Relaxed structures: In0.1875Ga0.8125Sb/In0.375Al0.625As0.5Sb0.5 on In0.25Al0.75Sb(001)

Each layer is strained to the substrate's lattice, and an alloy is one quasirandom cell.

A superlattice of the two layers (Al13As12Ga20In15Sb36), relaxed in r2SCAN:
96
Lattice="8.8459 0 0 0 8.8459 0 0 0 35.8938" pbc="T T T"
Ga 0.022 4.463 0.833
Ga 4.4 4.54 0.762
Ga 4.422 8.747 0.758
In 8.837 8.821 0.914
Sb 2.245 4.453 2.325
Sb 6.6 4.474 2.282
Sb 2.348 8.834 2.4
Sb 6.488 8.812 2.402
Ga 2.292 2.236 3.825
Ga 6.552 2.246 3.791
Ga 2.272 6.624 3.87
Ga 6.573 6.612 3.874
Sb 8.837 2.216 5.179
Sb 0 6.639 5.245
Sb 4.43 2.233 5.423
Sb 4.422 6.62 5.449
Ga 4.426 0.008 6.936
In 8.841 0.021 6.909
Ga 4.423 4.42 6.933
In 8.843 4.409 6.91
Sb 2.295 0.006 8.522
Sb 6.549 0.005 8.528
Sb 2.311 4.418 8.497
Sb 6.532 4.419 8.503
Ga 2.265 2.229 9.999
Ga 6.577 2.227 10.004
Ga 2.264 6.616 9.996
Ga 6.58 6.618 10.002
Sb 0 2.307 11.4
Sb 0 6.535 11.408
Sb 4.418 2.203 11.564
Sb 4.42 6.637 11.573
In 0.006 0.002 12.968
Ga 4.426 4.411 13.048
Ga 8.841 4.415 13.01
Ga 4.413 0.005 13.078
Sb 2.21 4.411 14.525
Sb 6.634 4.403 14.539
Sb 2.257 0.004 14.614
Sb 6.584 0.009 14.586
Ga 2.221 6.605 16.043
Ga 6.621 6.627 16.019
Ga 2.205 2.232 16.077
Ga 6.634 2.206 16.086
Sb 8.832 6.544 17.499
Sb 4.432 6.694 17.512
Sb 4.413 2.125 17.561
Sb 0.003 2.284 17.594
In 4.476 4.428 19.118
Al 8.765 4.46 19.149
Al 4.415 8.808 19.134
In 0.027 8.791 19.162
As 6.71 4.448 20.532
As 6.514 8.821 20.462
As 2.354 8.713 20.564
Sb 2.135 4.525 20.676
In 6.604 2.189 21.929
In 6.555 6.663 22.019
In 2.253 2.061 22.059
Al 2.346 6.779 22.134
Sb 8.805 2.069 23.627
As 4.383 6.682 23.6
Sb 0.069 6.775 23.558
Sb 4.472 2.203 23.726
Al 4.42 4.589 24.987
In 0.013 4.437 25.104
Al 4.521 8.715 25.094
Al 8.71 8.821 25.22
Sb 2.22 8.812 26.542
As 6.589 8.788 26.549
Sb 2.354 4.454 26.646
Sb 6.503 4.455 26.627
Al 6.496 2.057 27.927
Al 2.363 2.171 28.032
Al 6.604 6.76 28.018
Al 2.23 6.669 28.12
Sb 8.827 2.27 29.326
As 8.806 6.592 29.29
As 4.453 6.793 29.332
As 4.456 2.042 29.375
In 4.517 4.44 30.624
Al 8.733 4.573 30.731
Al 4.434 8.808 30.801
In 0.02 8.735 30.86
As 6.69 4.481 32.116
Sb 2.165 4.551 32.158
As 2.356 8.716 32.23
As 6.52 8.818 32.164
In 6.622 2.238 33.547
In 2.234 2.138 33.614
In 6.515 6.638 33.683
Al 2.367 6.721 33.727
Sb 0.09 6.59 35.148
Sb 8.833 2.275 35.243
As 4.347 6.643 35.245
Sb 4.443 2.225 35.291
